Relaxed point defects in Mo3Hf13N16 (Pm-3m)

Each is one defect in a periodic cell, named by the atoms that it adds and removes. Nearby atoms may have rearranged, and its site needn't be the most stable one. Unless it was free, the lattice is the bulk crystal's, which may come from another functional.

One N vacancy (Hf26Mo6N31), relaxed in r2SCAN:
63
Lattice="8.9911 0 0 0 8.9911 0 0 0 8.9911" pbc="T T T"
Mo 2.08 0 0
N 4.496 0 0
Mo 6.911 0 0
Mo 0 2.08 0
N 2.246 2.246 0
Hf 4.496 2.22 0
N 6.745 2.246 0
N 0 4.496 0
Hf 2.22 4.496 0
N 4.496 4.496 0
Hf 6.771 4.496 0
N 2.246 6.745 0
N 6.745 6.745 0
Hf 4.496 6.771 0
Mo 0 6.911 0
Mo 0 0 2.08
N 2.246 0 2.246
Hf 4.496 0 2.22
N 6.745 0 2.246
N 0 2.246 2.246
Hf 2.189 2.189 2.189
N 4.496 2.235 2.235
Hf 6.802 2.189 2.189
Hf 0 4.496 2.22
N 2.235 4.496 2.235
Hf 4.496 4.496 2.218
N 6.756 4.496 2.235
N 0 6.745 2.246
Hf 2.189 6.802 2.189
N 4.496 6.756 2.235
Hf 6.802 6.802 2.189
N 0 0 4.496
Hf 2.22 0 4.496
N 4.496 0 4.496
Hf 6.771 0 4.496
Hf 0 2.22 4.496
N 2.235 2.235 4.496
Hf 4.496 2.218 4.496
N 6.756 2.235 4.496
N 0 4.496 4.496
Hf 2.218 4.496 4.496
N 4.496 4.496 4.496
Hf 6.773 4.496 4.496
Hf 0 6.771 4.496
N 2.235 6.756 4.496
Hf 4.496 6.773 4.496
N 6.756 6.756 4.496
N 2.246 0 6.745
N 6.745 0 6.745
N 0 2.246 6.745
N 0 6.745 6.745
Hf 4.496 0 6.771
Hf 2.189 2.189 6.802
N 4.496 2.235 6.756
Hf 6.802 2.189 6.802
Hf 0 4.496 6.771
N 2.235 4.496 6.756
Hf 4.496 4.496 6.773
N 6.756 4.496 6.756
Hf 2.189 6.802 6.802
N 4.496 6.756 6.756
Hf 6.802 6.802 6.802
Mo 0 0 6.911
